Relaxed point defects in WSe4HfCl2 (C2)

Each is one defect in a periodic cell, named by the atoms that it adds and removes. Nearby atoms may have rearranged, and its site needn't be the most stable one. Unless it was free, the lattice is the bulk crystal's, which may come from another functional.

W in place of one Se atom (Cl24Hf12Se47W13, charge -2, atomic moments summing to 1.8 μB), relaxed in r2SCAN+rVV10:
96
Lattice="-9.8027 -5.8771 0.0111 -9.8027 5.8771 0.0111 2.5949 0 -19.7535" pbc="T T T"
Se -10.494 -3.891 -18.108
Se -7.226 -3.888 -18.118
Se -15.393 -0.954 -18.108
Se -12.131 -0.958 -18.114
Se -8.862 -0.952 -18.114
Se -5.594 -0.955 -18.113
Se -2.322 -0.957 -18.122
Se -13.759 1.983 -18.106
Se -10.492 1.986 -18.112
Se -7.224 1.986 -18.11
Se -3.958 1.991 -18.125
Se -8.861 4.919 -18.113
Se -17.029 0.109 -14.992
Se -3.827 0.133 -15.031
Se -10.585 0.115 -14.925
Cl -8.458 -2.377 -14.485
Cl -5.1 -3.323 -14.403
Cl -11.641 -3.198 -14.328
Cl -8.472 2.685 -14.322
Cl -11.655 3.414 -14.336
Cl -5.087 3.602 -14.213
Se -5.905 0.178 -13.79
Se 0.694 0.137 -13.61
Se -12.436 0.105 -13.504
Hf -7.192 -3.955 -13.033
Hf -3.914 -1.567 -12.947
Hf -3.869 1.803 -12.904
Hf -10.414 -1.556 -12.756
Hf -10.444 1.758 -12.757
Hf -7.187 4.309 -12.798
Se -8.435 0.12 -12.184
Se -1.935 0.081 -12.095
Cl -6.004 -2.287 -11.561
Se -15.669 0.281 -11.491
Cl -9.121 -3.297 -11.421
Cl -12.475 -2.506 -11.38
Cl -12.514 2.69 -11.399
Cl -5.944 2.666 -11.283
Cl -9.084 3.476 -11.274
Se -3.891 0.086 -10.807
Se -10.548 0.061 -10.532
W -7.156 4.729 -9.853
Se -12.894 -0.054 -9.164
Se 0.477 -0.139 -9.032
Se -6.516 -0.113 -8.863
Cl -10.964 -2.671 -8.384
Cl -4.481 -2.622 -8.38
Cl -7.697 -3.372 -8.263
Cl -4.432 2.288 -8.281
Cl -11.008 2.495 -8.328
Cl -7.817 3.007 -8.232
Se -15.402 -0.308 -7.865
Se -8.425 -0.124 -7.512
Se -2.068 -0.099 -7.529
Hf -13.073 -1.79 -7.055
Hf -13.051 1.599 -7.02
Hf -9.78 -4.324 -6.872
Hf -6.454 -1.828 -6.757
Hf -9.869 4.151 -6.805
Hf -6.394 1.485 -6.657
Se -11.113 -0.106 -6.116
Se -17.597 -0.147 -5.966
Se -4.335 -0.164 -5.934
Cl -5.293 -3.593 -5.444
Cl -11.845 -3.34 -5.442
Cl -11.874 3.129 -5.371
Cl -8.561 -2.692 -5.317
Cl -8.575 2.429 -5.309
Cl -5.275 3.25 -5.342
Se -13.142 -0.122 -4.958
Se -0.066 -0.068 -4.705
Se -6.535 -0.19 -4.646
Se -9.825 -3.89 -1.672
Se -6.559 -3.89 -1.68
Se -14.729 -0.954 -1.668
Se -11.456 -0.954 -1.67
Se -8.197 -0.955 -1.666
Se -4.916 -0.957 -1.669
Se -1.66 -0.956 -1.677
Se -13.092 1.985 -1.672
Se -9.826 1.984 -1.675
Se -6.559 1.984 -1.679
Se -3.289 1.982 -1.685
Se -8.19 4.922 -1.674
W -9.823 -5.839 -0.017
W -14.723 -2.903 -0.016
W -11.459 -2.901 -0.015
W -8.189 -2.901 -0.017
W -4.92 -2.905 -0.022
W -16.359 0.039 -0.01
W -13.092 0.039 -0.014
W -9.824 0.04 -0.012
W -6.555 0.037 -0.019
W -3.286 0.039 -0.02
W -11.456 2.973 -0.015
W -8.191 2.976 -0.021

W in place of one Se atom (Cl24Hf12Se47W13, charge -4), relaxed in r2SCAN+rVV10:
96
Lattice="-9.8027 -5.8771 0.0111 -9.8027 5.8771 0.0111 2.5949 0 -19.7535" pbc="T T T"
W -8.834 -2.81 -19.726
W -13.644 -0.301 -19.683
W -10.33 -0.173 -19.694
W -7.139 -0.228 -19.695
W -8.732 2.674 -19.692
W -5.383 2.653 -19.712
W -2.134 2.654 -19.666
W -5.518 -3.25 -19.596
W -3.833 -0.271 -19.641
W -0.515 -0.322 -19.617
W -12.037 2.666 -19.638
W -7.649 -4.504 -18.337
Se -5.531 -1.287 -18.003
Se -2.211 -1.27 -17.981
Se -11.966 -1.236 -18.043
Se -8.741 -1.081 -17.951
Se -13.701 1.633 -17.974
Se -10.369 1.732 -18.011
Se -7.055 1.698 -18.05
Se -3.78 1.689 -18.018
Se -0.447 1.683 -17.978
Se -8.673 4.541 -17.966
Se -5.396 4.538 -18.016
Se -7.019 -4.755 -16.071
Se -10.705 0.179 -14.965
Se -3.983 0.171 -15.02
Cl -5.12 -3.089 -14.479
Cl -8.649 -2.242 -14.494
Cl -5.446 3.515 -14.497
Cl -11.87 -3.101 -14.398
Cl -8.61 2.605 -14.38
Cl -11.746 3.503 -14.304
Se 0.704 0.043 -13.997
Se -6.069 0.168 -13.8
Se -12.605 0.187 -13.616
Hf -7.393 -3.998 -13.297
Hf -4.106 1.886 -12.979
Hf -4.054 -1.506 -12.93
Hf -7.481 4.273 -12.917
Hf -10.61 -1.486 -12.82
Hf -10.606 1.812 -12.773
Se -15.309 0.143 -12.479
Se -8.59 0.145 -12.195
Se -2.085 0.205 -12.119
Cl -9.395 -3.285 -11.622
Cl -6.164 -2.433 -11.614
Cl -6.124 2.71 -11.454
Cl -12.7 -2.387 -11.443
Cl -12.676 2.744 -11.388
Cl -9.391 3.522 -11.373
Se -17.072 0.252 -10.946
Se -4.082 0.203 -10.847
Se -10.699 0.138 -10.563
Se -12.973 0.143 -9.121
Se -6.589 0.139 -8.917
Se 0.051 0.14 -8.857
Cl -10.994 -2.451 -8.263
Cl -4.493 -2.353 -8.296
Cl -4.493 2.623 -8.276
Cl -7.743 -3.206 -8.223
Cl -10.985 2.725 -8.249
Cl -7.722 3.492 -8.202
Se -1.913 0.134 -7.586
Se -15.146 0.137 -7.47
Se -8.492 0.138 -7.531
Hf -13.109 -1.518 -6.91
Hf -13.109 1.793 -6.907
Hf -6.52 -1.574 -6.784
Hf -6.521 1.835 -6.765
Hf -9.772 -4.043 -6.713
Hf -9.763 4.322 -6.706
Se -11.131 0.138 -6.07
Se -4.559 0.133 -5.996
Se -17.555 0.142 -5.872
Cl -11.868 -3.158 -5.338
Cl -5.292 -3.178 -5.309
Cl -8.578 -2.366 -5.256
Cl -11.869 3.432 -5.334
Cl -5.301 3.445 -5.299
Cl -8.571 2.634 -5.247
Se -13.053 0.123 -4.735
Se -6.471 0.1 -4.647
Se -0.085 0.138 -4.646
Se -11.321 -1.055 -1.747
Se -7.932 4.535 -1.718
Se -14.554 -1.261 -1.554
Se -6.348 1.647 -1.567
Se -13.009 1.749 -1.581
Se -9.659 1.7 -1.592
Se -11.367 4.573 -1.611
Se -8.07 -1.301 -1.531
Se -4.791 -1.256 -1.52
Se -16.29 1.684 -1.539
Se -3.115 1.656 -1.545
Se -9.804 -4.246 -1.366
W -9.583 5.315 0

W in place of one Se atom (Cl24Hf12Se47W13, charge +1, atomic moments summing to 0.9 μB), loosely relaxed in r2SCAN+rVV10:
96
Lattice="-9.8027 -5.8771 0.0111 -9.8027 5.8771 0.0111 2.5949 0 -19.7535" pbc="T T T"
W -7.185 -5.786 -19.71
W -12.086 -2.855 -19.713
W -8.823 -2.851 -19.704
W -5.551 -2.851 -19.715
W -2.288 -2.853 -19.713
W -13.723 0.098 -19.709
W -10.454 0.091 -19.709
W -7.186 0.097 -19.709
W -3.918 0.091 -19.714
W -0.647 0.097 -19.717
W -8.817 3.028 -19.711
W -5.554 3.025 -19.713
Se -7.183 -3.837 -18.056
Se -15.348 -0.902 -18.052
Se -12.099 -0.91 -18.07
Se -8.818 -0.897 -18.054
Se -5.556 -0.905 -18.065
Se -2.278 -0.9 -18.064
Se -10.45 2.04 -18.056
Se -7.182 2.04 -18.051
Se -3.916 2.04 -18.063
Se -8.821 4.973 -18.058
Se -10.454 -3.838 -18.048
Se -13.721 2.037 -18.043
Se -10.661 -0.058 -15.121
Se -3.955 -0.064 -15.048
Se -16.948 -0.049 -14.978
Cl -11.793 -3.42 -14.464
Cl -8.588 -2.527 -14.521
Cl -8.585 2.398 -14.52
Cl -11.786 3.304 -14.463
Cl -5.174 -3.534 -14.318
Cl -5.177 3.415 -14.335
Se 0.424 -0.068 -14.116
Se -5.957 -0.058 -13.852
Se -12.603 -0.056 -13.815
Hf -7.394 -4.139 -13.002
Hf -4.024 -1.771 -12.956
Hf -10.656 -1.733 -13.034
Hf -10.653 1.619 -13.029
Hf -4.028 1.659 -12.96
Hf -7.394 4.031 -13.021
Se -8.656 -0.06 -12.214
Se -1.967 -0.056 -12.178
W 0.483 -0.051 -11.591
Cl -9.342 -3.433 -11.464
Cl -12.641 -2.557 -11.5
Cl -6.137 -2.531 -11.535
Cl -12.636 2.447 -11.496
Cl -6.14 2.418 -11.549
Cl -9.339 3.328 -11.469
Se -16.453 -0.062 -11.289
Se -10.582 -0.059 -10.88
Se -4.018 -0.053 -10.845
Se 0.32 -0.048 -9.041
Se -12.933 -0.045 -8.887
Se -6.387 -0.045 -8.912
Cl -7.548 -3.369 -8.268
Cl -4.285 -2.567 -8.251
Cl -10.823 -2.548 -8.272
Cl -10.822 2.462 -8.27
Cl -4.286 2.481 -8.251
Cl -7.548 3.283 -8.269
Se -1.675 -0.043 -7.704
Se -14.858 -0.043 -7.565
Se -8.295 -0.044 -7.535
Hf -9.597 -4.162 -6.807
Hf -12.895 -1.755 -6.76
Hf -6.331 -1.751 -6.768
Hf -12.894 1.669 -6.763
Hf -6.331 1.666 -6.771
Hf -9.597 4.077 -6.804
Se -17.503 -0.044 -6.041
Se -4.385 -0.043 -5.978
Se -10.947 -0.043 -5.942
Cl -11.661 -3.422 -5.327
Cl -5.13 -3.395 -5.281
Cl -8.397 -2.585 -5.277
Cl -8.394 2.498 -5.279
Cl -11.663 3.335 -5.325
Cl -5.133 3.308 -5.279
Se -6.32 -0.041 -4.654
Se 0.197 -0.04 -4.715
Se -12.897 -0.042 -4.649
Se -9.786 -3.837 -1.611
Se -6.517 -3.836 -1.624
Se -14.687 -0.9 -1.611
Se -11.409 -0.907 -1.599
Se -8.151 -0.899 -1.614
Se -4.872 -0.907 -1.605
Se -1.614 -0.899 -1.623
Se -13.052 2.042 -1.608
Se -9.785 2.038 -1.618
Se -6.519 2.037 -1.619
Se -3.245 2.037 -1.627
Se -8.144 4.97 -1.608

W in place of one Se atom (Cl24Hf12Se47W13, charge -1, atomic moments summing to 2.4 μB), loosely relaxed in r2SCAN+rVV10:
96
Lattice="-9.8027 -5.8771 0.0111 -9.8027 5.8771 0.0111 2.5949 0 -19.7535" pbc="T T T"
Se -10.491 -3.887 -18.1
Se -7.224 -3.881 -18.111
Se -12.128 -0.953 -18.106
Se -2.319 -0.951 -18.114
Se -15.39 -0.949 -18.099
Se -8.859 -0.947 -18.107
Se -5.592 -0.95 -18.106
Se -13.756 1.99 -18.096
Se -10.488 1.993 -18.107
Se -7.223 1.991 -18.103
Se -3.955 1.995 -18.115
Se -8.859 4.924 -18.109
Se -17.038 0.105 -15.039
Se -10.578 0.095 -14.964
Se -3.848 0.119 -15.028
Cl -8.461 -2.374 -14.5
Cl -5.12 -3.327 -14.405
Cl -8.471 2.64 -14.383
Cl -11.669 3.422 -14.36
Cl -11.66 -3.225 -14.344
Cl -5.106 3.563 -14.259
Se 0.682 0.121 -13.661
Se -5.901 0.158 -13.748
Se -12.459 0.094 -13.582
Hf -7.214 -3.964 -13.053
Hf -3.929 -1.585 -12.94
Hf -3.883 1.793 -12.9
Hf -7.2 4.277 -12.89
Hf -10.449 -1.58 -12.815
Hf -10.476 1.761 -12.831
Se -8.461 0.11 -12.166
Se -1.951 0.078 -12.096
Se -15.668 0.217 -11.565
Cl -9.156 -3.306 -11.453
Cl -6.014 -2.341 -11.542
Cl -12.515 -2.465 -11.391
Cl -12.525 2.655 -11.416
Cl -9.124 3.486 -11.352
Cl -5.988 2.652 -11.312
Se -3.903 0.072 -10.795
Se -10.516 0.083 -10.664
W -7.187 4.69 -9.904
Se 0.481 -0.141 -9.056
Se -6.484 -0.127 -8.862
Se -13.045 -0.013 -8.929
Cl -10.972 -2.627 -8.363
Cl -7.691 -3.367 -8.28
Cl -4.456 -2.66 -8.316
Cl -4.398 2.285 -8.264
Cl -10.993 2.468 -8.276
Cl -7.837 2.973 -8.283
Se -15.429 -0.377 -8.096
Se -8.414 -0.13 -7.534
Se -2.039 -0.094 -7.49
Hf -13.056 -1.826 -6.966
Hf -9.772 -4.305 -6.895
Hf -6.455 -1.833 -6.751
Hf -12.955 1.717 -6.825
Hf -9.832 4.174 -6.825
Hf -6.393 1.491 -6.674
Se -17.594 -0.108 -5.979
Se -11.093 -0.104 -6.025
Se -4.362 -0.155 -5.902
Cl -11.811 -3.352 -5.393
Cl -15.072 2.289 -5.386
Cl -5.279 3.288 -5.366
Cl -8.543 -2.688 -5.328
Cl -8.541 2.453 -5.335
Cl -11.785 3.194 -5.241
Se -13.144 -0.115 -4.904
Se -6.544 -0.176 -4.653
Se 0.032 -0.05 -4.706
Se -9.823 -3.883 -1.661
Se -6.556 -3.886 -1.67
Se -4.914 -0.952 -1.661
Se -14.728 -0.949 -1.657
Se -11.454 -0.949 -1.661
Se -8.194 -0.95 -1.657
Se -1.655 -0.947 -1.671
Se -13.091 1.99 -1.663
Se -9.822 1.989 -1.668
Se -6.556 1.99 -1.669
Se -3.288 1.989 -1.676
Se -8.183 4.925 -1.66
W -9.82 -5.833 -0.008
W -14.72 -2.898 -0.006
W -11.458 -2.896 -0.007
W -8.185 -2.896 -0.008
W -4.919 -2.899 -0.014
W -16.355 0.046 0
W -13.09 0.044 -0.006
W -9.822 0.046 -0.005
W -6.553 0.043 -0.01
W -3.284 0.046 -0.014
W -11.452 2.978 -0.01
W -8.188 2.979 -0.01

W in place of one Cl atom (Cl23Hf12Se48W13, charge +1), loosely relaxed in r2SCAN+rVV10:
96
Lattice="-9.8027 -5.8771 0.0111 -9.8027 5.8771 0.0111 2.5949 0 -19.7535" pbc="T T T"
W -7.181 -5.802 -19.735
W -12.086 -2.874 -19.733
W -8.82 -2.866 -19.727
W -5.548 -2.866 -19.731
W -2.286 -2.86 -19.737
W -10.453 0.075 -19.735
W -7.182 0.08 -19.727
W -3.916 0.074 -19.738
W -0.651 0.081 -19.738
W -8.814 3.008 -19.734
W -5.549 3.008 -19.733
Se -10.45 -3.853 -18.073
Se -7.182 -3.855 -18.077
Se -15.342 -0.919 -18.08
Se -12.096 -0.927 -18.099
Se -8.816 -0.912 -18.081
Se -5.547 -0.921 -18.082
Se -2.283 -0.911 -18.083
Se -13.714 2.021 -18.069
Se -10.449 2.026 -18.085
Se -7.179 2.024 -18.072
Se -3.913 2.018 -18.08
Se -8.819 4.955 -18.091
Se -10.646 -0.069 -15.214
Se -16.972 -0.095 -15.044
Se -11.941 3.404 -14.739
Cl -11.946 -3.382 -14.555
Cl -8.426 -2.375 -14.582
Se 0.38 0.464 -14.613
Cl -5.288 -3.384 -14.476
Se -5.049 0.01 -14.526
Cl -8.772 2.805 -14.538
Cl -5.328 3.334 -14.43
Se -12.63 -0.06 -13.961
W -10.326 4.506 -13.347
Hf -7.352 -4.128 -13.12
Hf -10.618 -1.704 -13.108
Hf -10.706 1.572 -13.072
Hf -4.109 -1.741 -12.949
Hf -4.076 1.733 -12.937
Hf -7.282 4.088 -12.922
Se -1.982 0.165 -12.371
Se -8.628 0.003 -12.341
Se -15.241 0.012 -12.036
Cl -9.411 -3.373 -11.696
Cl -6.201 -2.454 -11.625
Cl -12.63 -2.495 -11.518
Cl -12.643 2.434 -11.532
Cl -6.149 2.361 -11.538
Cl -9.406 3.253 -11.475
Se -10.512 -0.091 -10.95
Se -17.352 0.042 -11.02
Se -4.02 -0.098 -10.848
Se -6.581 -0.036 -8.897
Se -0.083 -0.025 -8.882
Se -13.092 -0.025 -8.842
Cl -7.778 -3.381 -8.231
Cl -11.035 -2.553 -8.207
Cl -4.504 -2.569 -8.228
Cl -11.036 2.499 -8.207
Cl -4.5 2.505 -8.23
Cl -7.774 3.329 -8.237
Se -15.035 -0.031 -7.546
Se -8.499 -0.028 -7.536
Se -1.981 -0.027 -7.521
Hf -6.551 -1.748 -6.75
Hf -6.548 1.687 -6.755
Hf -9.824 -4.181 -6.727
Hf -13.086 -1.747 -6.718
Hf -13.089 1.69 -6.717
Hf -9.824 4.129 -6.727
Se -4.614 -0.028 -5.953
Se -17.685 -0.025 -5.94
Se -11.146 -0.025 -5.905
Cl -5.336 -3.378 -5.255
Cl -8.596 2.499 -5.259
Cl -5.34 3.319 -5.255
Cl -11.866 -3.38 -5.234
Cl -8.601 -2.556 -5.249
Cl -11.871 3.324 -5.231
Se -13.09 -0.035 -4.607
Se -6.54 -0.032 -4.631
Se 0.005 -0.032 -4.624
Se -9.781 -3.85 -1.629
Se -6.515 -3.849 -1.644
Se -14.687 -0.92 -1.63
Se -11.406 -0.92 -1.626
Se -8.153 -0.918 -1.63
Se -4.873 -0.918 -1.636
Se -1.616 -0.916 -1.639
Se -13.051 2.027 -1.63
Se -9.78 2.019 -1.638
Se -6.516 2.021 -1.64
Se -3.244 2.022 -1.648
Se -8.142 4.953 -1.635
W -16.317 0.081 0.02

W in place of one Cl atom (Cl23Hf12Se48W13, charge +3), loosely relaxed in r2SCAN+rVV10:
96
Lattice="-9.8027 -5.8771 0.0111 -9.8027 5.8771 0.0111 2.5949 0 -19.7535" pbc="T T T"
W -7.181 -5.768 -19.712
W -12.079 -2.835 -19.709
W -8.82 -2.832 -19.707
W -5.548 -2.83 -19.714
W -2.285 -2.832 -19.714
W -13.719 0.118 -19.704
W -10.455 0.111 -19.711
W -7.18 0.116 -19.713
W -3.914 0.112 -19.714
W -0.654 0.117 -19.724
W -8.815 3.043 -19.713
W -5.559 3.045 -19.71
Se -10.448 -3.822 -18.051
Se -7.18 -3.819 -18.061
Se -15.348 -0.881 -18.053
Se -12.091 -0.888 -18.069
Se -8.812 -0.878 -18.064
Se -5.553 -0.885 -18.068
Se -2.276 -0.88 -18.067
Se -10.45 2.056 -18.058
Se -7.183 2.056 -18.054
Se -3.913 2.06 -18.063
Se -8.828 4.991 -18.074
Se -13.717 2.059 -18.046
Se -10.547 -0.168 -15.149
Se -17.068 -0.14 -15.146
Se -3.99 -0.116 -15.004
Cl -11.785 -3.478 -14.585
Cl -8.59 2.445 -14.57
Cl -11.803 3.189 -14.577
Cl -8.504 -2.65 -14.548
Cl -5.228 -3.556 -14.406
Se -6.192 -0.326 -14.16
Cl -5.406 3.059 -14.119
Se 0.484 -0.07 -13.992
Se -12.534 -0.157 -13.915
Hf -7.362 -4.317 -13.064
Hf -10.637 -1.933 -13.14
Hf -10.583 1.572 -13.117
Hf -3.919 -1.926 -12.986
Hf -7.503 4.134 -13.038
Hf -4.057 1.41 -12.835
Se -1.986 -0.18 -12.254
Se -8.51 -0.025 -12.291
Se -15.271 -0.211 -12.096
W -6.124 -0.194 -11.69
Cl -9.319 -3.394 -11.586
Cl -12.55 2.298 -11.571
Cl -12.677 -2.713 -11.528
Cl -9.333 3.177 -11.548
Cl -5.939 -2.635 -11.44
Se -10.484 -0.18 -10.986
Se -17.279 -0.07 -10.889
Se -3.736 -0.347 -10.639
Se -6.345 0.45 -9.342
Se 0 0.123 -8.873
Se -13.032 0.12 -8.839
Cl -7.685 -3.236 -8.209
Cl -10.929 -2.391 -8.193
Cl -4.51 -2.433 -8.173
Cl -10.968 2.655 -8.226
Cl -4.391 2.706 -8.206
Cl -7.67 3.517 -8.241
Se -8.173 0.12 -7.812
Se -14.931 0.117 -7.471
Se -1.919 0.129 -7.535
Hf -9.766 -4.052 -6.719
Hf -12.957 -1.58 -6.689
Hf -12.966 1.821 -6.698
Hf -6.448 1.941 -6.748
Hf -9.76 4.288 -6.735
Hf -6.48 -1.752 -6.6
Se -4.628 0.096 -6.094
Se -17.613 0.125 -5.916
Se -11.004 0.134 -5.936
Cl -8.52 2.606 -5.32
Cl -11.785 -3.245 -5.219
Cl -8.551 -2.361 -5.246
Cl -11.801 3.49 -5.237
Cl -5.242 3.458 -5.201
Cl -5.232 -3.259 -5.128
Se -6.471 0.14 -4.659
Se -12.918 0.121 -4.586
Se 0.059 0.102 -4.624
Se -9.782 -3.816 -1.607
Se -6.515 -3.819 -1.62
Se -14.685 -0.881 -1.608
Se -11.407 -0.887 -1.601
Se -8.146 -0.879 -1.614
Se -4.877 -0.886 -1.615
Se -1.614 -0.881 -1.619
Se -13.052 2.062 -1.605
Se -9.781 2.057 -1.62
Se -6.516 2.062 -1.61
Se -3.245 2.059 -1.629
Se -8.142 4.99 -1.608

W in place of one Cl atom (Cl23Hf12Se48W13, charge -1, atomic moments summing to 1.6 μB), loosely relaxed in r2SCAN+rVV10:
96
Lattice="-9.8027 -5.8771 0.0111 -9.8027 5.8771 0.0111 2.5949 0 -19.7535" pbc="T T T"
Se -10.49 -3.865 -18.086
Se -7.218 -3.872 -18.09
Se -15.376 -0.941 -18.1
Se -12.13 -0.941 -18.106
Se -8.852 -0.928 -18.094
Se -5.582 -0.934 -18.091
Se -2.318 -0.925 -18.089
Se -13.751 2.005 -18.079
Se -10.481 2.013 -18.096
Se -7.214 2.008 -18.092
Se -3.95 2.003 -18.093
Se -8.847 4.936 -18.102
Se -10.655 -0.013 -15.18
Se -16.823 -0.069 -15.044
Se 0.406 0.465 -14.801
Cl -8.372 -2.347 -14.588
Se -11.898 3.412 -14.623
Cl -8.622 2.743 -14.531
Cl -11.836 -3.451 -14.378
Cl -5.197 -3.33 -14.389
Se -4.879 0.016 -14.401
Cl -5.163 3.297 -14.318
Se -12.585 -0.056 -13.856
W -10.141 4.577 -13.358
Hf -7.313 -4.132 -13.153
Hf -10.563 -1.645 -13.056
Hf -10.652 1.652 -13.007
Hf -7.164 4.092 -12.948
Hf -4.004 -1.713 -12.743
Hf -3.957 1.639 -12.694
Se -8.553 0.011 -12.355
Se -1.834 -0.001 -12.049
Se -15.186 0.056 -12.002
Cl -9.362 -3.379 -11.71
Cl -6.187 -2.503 -11.58
Cl -9.3 3.234 -11.479
Cl -12.547 -2.44 -11.424
Cl -12.584 2.393 -11.397
Cl -6.08 2.467 -11.432
Se -17.331 0.039 -11.06
Se -10.368 -0.066 -10.886
Se -4.305 -0.058 -10.635
Se -6.626 -0.039 -9.06
Se -0.092 -0.032 -8.876
Se -13.1 -0.033 -8.823
Cl -7.819 -3.408 -8.259
Cl -4.532 -2.603 -8.257
Cl -7.805 3.354 -8.251
Cl -11.057 -2.548 -8.185
Cl -11.054 2.485 -8.183
Cl -4.522 2.526 -8.247
Se -15.06 -0.036 -7.555
Se -8.558 -0.027 -7.484
Se -2.008 -0.034 -7.532
Hf -6.602 -1.725 -6.849
Hf -6.597 1.656 -6.845
Hf -9.851 -4.194 -6.742
Hf -13.118 -1.748 -6.71
Hf -13.121 1.684 -6.713
Hf -9.849 4.134 -6.736
Se -4.645 -0.036 -6.056
Se -17.698 -0.027 -5.932
Se -11.166 -0.029 -5.853
Cl -5.375 -3.349 -5.295
Cl -8.622 -2.574 -5.27
Cl -8.613 2.513 -5.271
Cl -5.376 3.282 -5.288
Cl -11.901 -3.397 -5.229
Cl -11.907 3.331 -5.225
Se -6.54 -0.037 -4.687
Se -13.173 -0.036 -4.614
Se -0.017 -0.034 -4.631
Se -6.55 -3.863 -1.656
Se -1.652 -0.929 -1.655
Se -9.816 2.001 -1.658
Se -6.55 2.002 -1.659
Se -3.28 2.005 -1.659
Se -8.175 4.938 -1.653
Se -9.816 -3.864 -1.644
Se -14.724 -0.935 -1.644
Se -11.444 -0.936 -1.642
Se -8.185 -0.934 -1.646
Se -4.907 -0.934 -1.648
Se -13.089 2.013 -1.645
W -9.809 -5.819 0.001
W -14.719 -2.888 0.005
W -11.451 -2.881 0.011
W -8.178 -2.88 0.009
W -4.915 -2.875 0.006
W -16.35 0.065 0.005
W -13.084 0.061 0.005
W -9.811 0.062 0.008
W -6.546 0.06 0.002
W -3.28 0.064 0.005
W -11.443 2.994 0
W -8.178 2.989 -0.002

W in place of one Cl atom (Cl23Hf12Se48W13, charge -3), loosely relaxed in r2SCAN+rVV10:
96
Lattice="-9.8027 -5.8771 0.0111 -9.8027 5.8771 0.0111 2.5949 0 -19.7535" pbc="T T T"
Se -10.459 -3.937 -18.121
Se -7.195 -3.924 -18.127
Se -15.361 -0.996 -18.116
Se -12.1 -0.996 -18.122
Se -8.828 -0.991 -18.131
Se -5.567 -0.998 -18.137
Se -2.292 -0.994 -18.139
Se -7.195 1.945 -18.125
Se -3.929 1.948 -18.13
Se -13.725 1.95 -18.115
Se -10.462 1.958 -18.136
Se -8.832 4.882 -18.126
Se -4.028 -0.017 -15.282
Se -10.475 0.03 -15.196
Se -16.949 0.063 -15.096
Cl -11.571 -3.279 -14.65
Cl -11.69 3.231 -14.722
Cl -5.194 -3.323 -14.497
Cl -8.293 -2.413 -14.472
Cl -8.456 2.467 -14.465
Cl -5.367 3.157 -14.232
Se 0.456 0.024 -13.963
Se -12.529 -0.098 -13.931
Hf -3.912 -1.555 -13.284
Hf -10.39 -1.648 -13.165
Hf -3.623 1.59 -13.19
Hf -10.6 1.705 -13.078
Hf -7.43 4.322 -13.039
Hf -7.246 -4.2 -12.928
Se -1.806 -0.101 -12.452
Se -5.57 0.259 -12.267
Se -15.143 -0.111 -12.237
Se -8.644 0.045 -12.069
Cl -12.606 2.575 -11.724
Cl -9.416 -3.337 -11.623
Cl -9.31 3.287 -11.561
Cl -6.03 -2.694 -11.457
Cl -13.095 -2.737 -11.222
Se -10.734 -0.087 -10.988
Se -17.252 -0.043 -10.699
W -4.509 1.239 -10.236
Se -2.945 -0.222 -9.737
Se 0.125 0.055 -9.061
Se -6.451 0.171 -9.017
Se -13.067 0.1 -8.811
Cl -7.792 -3.243 -8.302
Cl -11.084 -2.476 -8.218
Cl -11.103 2.633 -8.203
Cl -4.55 2.623 -8.18
Cl -7.805 3.391 -8.242
Cl -4.566 -2.506 -8.143
Se -15.018 0.045 -7.523
Se -8.823 0.066 -7.427
Se -2.06 0.07 -7.148
Hf -9.816 -4.155 -6.861
Hf -6.658 -1.589 -6.803
Hf -9.837 4.291 -6.828
Hf -6.747 1.695 -6.747
Hf -12.986 -1.554 -6.631
Hf -13.067 1.77 -6.638
Se -17.634 0.066 -6.001
Se -10.934 0.083 -5.857
Se -4.705 0.071 -5.834
Cl -5.419 -3.237 -5.263
Cl -8.624 -2.552 -5.305
Cl -5.388 3.364 -5.309
Cl -11.857 -3.248 -5.194
Cl -8.653 2.688 -5.246
Cl -11.877 3.381 -5.15
Se 0.079 0.076 -4.661
Se -6.755 0.033 -4.634
Se -13.242 0.086 -4.606
Se -9.796 -3.924 -1.679
Se -6.529 -3.935 -1.693
Se -14.701 -0.998 -1.669
Se -11.429 -0.994 -1.688
Se -8.167 -0.998 -1.679
Se -4.892 -0.991 -1.699
Se -1.623 -0.987 -1.693
Se -9.792 1.944 -1.691
Se -3.262 1.947 -1.693
Se -13.06 1.954 -1.681
Se -6.524 1.952 -1.684
Se -8.154 4.881 -1.679
W -11.427 -2.938 -0.028
W -8.158 -2.944 -0.031
W -4.893 -2.935 -0.043
W -19.593 0.002 -0.014
W -16.327 0.001 -0.017
W -13.061 0.001 -0.027
W -9.796 0 -0.032
W -6.523 -0.001 -0.033
W -3.259 -0.003 -0.04
W -11.42 2.94 -0.032
W -8.159 2.935 -0.03
W -4.89 2.934 -0.029
